Relaxed structures: In0.3125Al0.1875Ga0.5As/In0.5Al0.5As0.5625P0.4375 on InP(001)

Each layer is strained to the substrate's lattice, and an alloy is one quasirandom cell.

A superlattice of the two layers (Al14As37Ga14In20P11), relaxed in r2SCAN:
96
Lattice="8.3226 0 0 0 8.3226 0 0 0 34.07" pbc="T T T"
Ga 0.018 4.178 0.705
Ga 4.139 4.219 0.768
In 0.028 8.295 0.78
Ga 4.122 8.256 0.786
As 2.068 4.171 2.135
As 6.252 4.202 2.081
As 6.132 8.286 2.199
As 2.181 8.307 2.273
Ga 6.207 2.118 3.446
Ga 2.113 2.118 3.536
Al 6.219 6.209 3.542
Ga 2.104 6.198 3.57
As 8.29 2.082 4.784
As 4.195 2.183 4.896
As 4.172 6.132 4.949
As 8.313 6.241 4.855
In 4.189 0.018 6.398
In 8.29 0.028 6.4
Ga 4.183 4.135 6.388
In 8.288 4.134 6.398
As 2.184 4.066 7.805
As 2.079 0.107 7.929
As 6.125 4.159 7.908
As 6.241 8.32 8.035
Ga 2.124 2.128 9.311
Al 6.214 2.118 9.309
In 2.117 6.208 9.316
Al 6.206 6.202 9.322
As 0.003 2.21 10.616
As 4.173 2.089 10.726
As 8.223 6.118 10.71
As 4.262 6.243 10.821
Ga 4.188 0.032 12.136
In 8.297 0.03 12.084
Ga 4.185 4.139 12.138
Ga 8.304 4.136 12.155
As 2.166 0.01 13.52
As 2.102 4.155 13.492
As 6.158 0.03 13.602
As 6.225 4.134 13.554
Ga 2.117 2.082 14.88
Ga 2.126 6.245 14.851
Al 6.21 6.236 14.892
Ga 6.21 2.092 14.968
As 0.019 6.239 16.142
As 0.038 2.093 16.224
As 4.124 2.02 16.339
As 4.153 6.307 16.277
In 0.036 8.294 17.747
Al 4.132 8.301 17.732
In 0.078 4.202 17.778
In 4.094 4.186 17.832
As 6.136 8.312 19.143
As 6.264 4.167 19.268
As 2.196 8.216 19.25
P 2.069 4.271 19.372
In 2.086 2.091 20.719
Al 2.107 6.227 20.734
In 6.242 2.043 20.757
In 6.21 6.274 20.78
P 0.121 6.339 22.071
P 0.013 1.989 22.193
P 4.034 6.224 22.182
As 4.153 2.102 22.329
Al 0.046 8.291 23.439
In 0.035 4.199 23.524
Al 4.119 8.236 23.499
Al 4.13 4.255 23.581
As 6.26 8.193 24.749
P 6.146 4.284 24.864
As 2.066 8.308 24.87
P 2.183 4.179 24.973
Al 2.112 2.099 26.199
In 6.2 2.087 26.204
Al 2.06 6.226 26.235
Al 6.265 6.222 26.231
P 0.007 6.218 27.468
As 0.111 2.105 27.59
As 4.156 6.346 27.577
As 4.036 1.98 27.71
In 0.042 8.239 29.027
In 4.086 4.208 29.103
In 0.08 4.25 29.089
Al 4.12 8.277 29.11
As 6.244 4.175 30.54
As 6.167 8.298 30.471
As 2.156 8.181 30.605
P 2.085 4.294 30.666
In 2.06 2.111 31.996
In 6.261 2.065 32.042
Al 2.1 6.194 32.091
In 6.21 6.245 32.098
P 0.101 6.157 33.417
P 0.013 2.158 33.5
P 4.05 6.238 33.51
As 4.144 2.072 33.576
